Relaxed structures: Fm-3m LaN(100) on C2/c BiVO4(010)

2 cells of LaN(100) on 1 of BiVO4(010), with [010] along [001]; the film is strained by −3.3% and −3.4% in the plane and +2.5% along its normal. The learned potential PET-MAD placed the film on the substrate, for up to three pairs of terminations. DFT then relaxed up to 6 Å on each side of the interface, with the rest of the substrate held and the rest of the film rigid, and the same atoms of each slab alone.

The interface (8 Bi, 18 La, 18 N, 32 O and 8 V atoms), relaxed in r2SCAN+rVV10:
84
Lattice="5.1104 0 0 0.0016 5.1177 0 0 0 60.48" pbc="T T F"
O 2.017 1.145 7.261
O 0.517 3.979 7.266
V 1.276 0.001 8.203
Bi 3.841 2.563 8.237
O 5.075 0.831 9.109
O 2.606 4.291 9.089
O 2.585 1.801 10.048
O 5.09 3.321 10.041
V 1.279 2.558 10.944
Bi 3.837 5.117 10.946
O 0.594 1.327 11.89
O 1.96 3.794 11.884
O 3.12 1.288 12.992
O 4.547 3.829 12.992
Bi 1.278 0 13.908
V 3.834 2.559 13.913
O 0 1.835 14.83
O 2.557 3.282 14.83
O 2.556 0.724 15.868
O 0.001 4.394 15.868
V 3.833 0 16.784
Bi 1.278 2.559 16.789
O 4.546 1.271 17.706
O 3.121 3.847 17.706
O 1.991 1.271 18.774
O 0.566 3.847 18.774
V 1.278 0 19.696
Bi 3.834 2.559 19.691
O 0.001 0.724 20.612
O 2.556 4.394 20.612
O 2.555 1.835 21.65
O 0.001 3.282 21.65
Bi 3.833 0 22.571
V 1.278 2.559 22.566
O 0.565 1.288 23.488
O 1.992 3.83 23.488
O 3.132 1.305 24.594
O 4.536 3.813 24.593
Bi 1.278 0.001 25.407
V 3.834 2.56 25.527
O 0.046 1.797 26.428
O 2.511 3.322 26.427
O 2.573 0.82 27.409
O 5.095 4.298 27.405
Bi 1.278 2.56 28.146
V 3.835 0 28.309
O 4.645 1.135 29.277
O 3.031 3.98 29.277
La 0.011 1.251 31.769
La 2.581 3.813 31.768
N 2.503 1.3 32.091
N 0.089 3.797 32.089
La 2.567 1.257 34.551
La 0.023 3.812 34.551
N 0.004 1.252 34.67
N 2.591 3.824 34.671
La 0.018 1.256 37.304
N 2.573 1.256 37.304
N 0.019 3.815 37.304
La 2.574 3.815 37.304
N 0.018 1.256 40.016
La 2.573 1.256 40.016
La 0.019 3.815 40.016
N 2.574 3.815 40.016
La 0.018 1.256 42.729
N 2.573 1.256 42.729
N 0.019 3.815 42.729
La 2.574 3.815 42.729
N 0.018 1.256 45.441
La 2.573 1.256 45.441
La 0.019 3.815 45.441
N 2.574 3.815 45.441
La 0.018 1.256 48.153
N 2.573 1.256 48.153
N 0.019 3.815 48.153
La 2.574 3.815 48.153
La 2.574 1.256 50.795
La 0.02 3.815 50.795
N 0.018 1.26 50.885
N 2.574 3.819 50.885
N 2.577 1.255 53.282
N 0.023 3.814 53.282
La 0.019 1.256 53.403
La 2.575 3.815 53.403

The strained slab of Fm-3m LaN(100) alone (18 La and 18 N atoms), relaxed in r2SCAN+rVV10:
36
Lattice="5.1104 0 0 0.0016 5.1177 0 0 0 34.56" pbc="T T F"
La 0.02 1.259 6.454
La 2.576 3.818 6.453
N 2.575 1.25 6.643
N 0.02 3.81 6.644
N 0.02 1.259 8.949
N 2.576 3.817 8.949
La 2.574 1.256 9.079
La 0.02 3.815 9.079
La 0.019 1.256 11.856
N 2.574 1.256 11.856
N 0.02 3.814 11.856
La 2.575 3.814 11.856
N 0.019 1.256 14.568
La 2.574 1.256 14.568
La 0.02 3.814 14.568
N 2.575 3.814 14.568
La 0.019 1.256 17.28
N 2.574 1.256 17.28
N 0.02 3.814 17.28
La 2.575 3.814 17.28
N 0.019 1.256 19.993
La 2.574 1.256 19.993
La 0.02 3.814 19.993
N 2.575 3.814 19.993
La 0.019 1.256 22.705
N 2.574 1.256 22.705
N 0.02 3.814 22.705
La 2.575 3.814 22.705
La 2.575 1.255 25.347
La 0.021 3.814 25.347
N 0.019 1.259 25.436
N 2.576 3.818 25.436
N 2.578 1.255 27.834
N 0.024 3.813 27.834
La 0.02 1.256 27.955
La 2.576 3.815 27.955

The interface (8 Bi, 18 La, 18 N, 32 O and 8 V atoms), relaxed in r2SCAN+rVV10:
84
Lattice="5.1104 0 0 0.0016 5.1177 0 0 0 60.48" pbc="T T F"
O 2.406 1.825 7.252
O 0.123 3.327 7.281
V 1.275 2.559 8.207
Bi 3.843 5.098 8.238
O 0.452 1.229 9.093
O 2.111 3.873 9.104
O 3.075 1.259 10.05
O 4.592 3.86 10.05
V 3.83 2.558 10.949
Bi 1.28 0.001 10.953
O 5.068 1.871 11.89
O 2.597 3.245 11.895
O 2.556 0.724 12.981
O 0.001 4.394 12.981
V 3.833 0 13.897
Bi 1.278 2.559 13.902
O 4.546 1.271 14.819
O 3.121 3.847 14.819
O 1.991 1.271 15.887
O 0.566 3.847 15.887
V 1.278 0 16.809
Bi 3.834 2.559 16.804
O 0.001 0.724 17.725
O 2.556 4.394 17.725
O 2.555 1.835 18.763
O 0.001 3.282 18.763
Bi 3.833 0 19.684
V 1.278 2.559 19.68
O 0.565 1.288 20.601
O 1.992 3.83 20.601
O 3.12 1.288 21.669
O 4.547 3.829 21.669
Bi 1.278 0 22.586
V 3.834 2.559 22.591
O 0 1.835 23.507
O 2.557 3.282 23.507
O 2.578 0.705 24.596
O 5.089 4.412 24.596
Bi 1.278 2.559 25.412
V 3.833 0 25.53
O 4.59 1.323 26.432
O 3.074 3.798 26.434
O 2.097 1.262 27.421
O 0.461 3.861 27.415
Bi 3.834 2.562 28.154
V 1.277 0.001 28.319
O 0.137 0.805 29.286
O 2.413 4.307 29.287
La 5.082 1.251 31.777
La 2.526 3.823 31.777
N 2.566 1.336 32.099
N 5.059 3.751 32.098
La 2.528 1.264 34.56
La 5.08 3.812 34.559
N 5.093 1.245 34.679
N 2.525 3.835 34.68
N 2.528 1.259 37.312
La 5.083 1.259 37.312
La 2.528 3.818 37.312
N 5.084 3.818 37.312
La 2.528 1.259 40.024
N 5.083 1.259 40.024
N 2.528 3.818 40.024
La 5.084 3.818 40.024
N 2.528 1.259 42.737
La 5.083 1.259 42.737
La 2.528 3.818 42.737
N 5.084 3.818 42.737
La 2.528 1.259 45.449
N 5.083 1.259 45.449
N 2.528 3.818 45.449
La 5.084 3.818 45.449
N 2.528 1.259 48.162
La 5.083 1.259 48.162
La 2.528 3.818 48.162
N 5.084 3.818 48.162
La 2.529 1.258 50.803
La 5.085 3.817 50.803
N 5.083 1.262 50.893
N 2.529 3.821 50.893
N 2.532 1.258 53.291
N 5.088 3.817 53.291
La 5.084 1.259 53.412
La 2.53 3.818 53.412
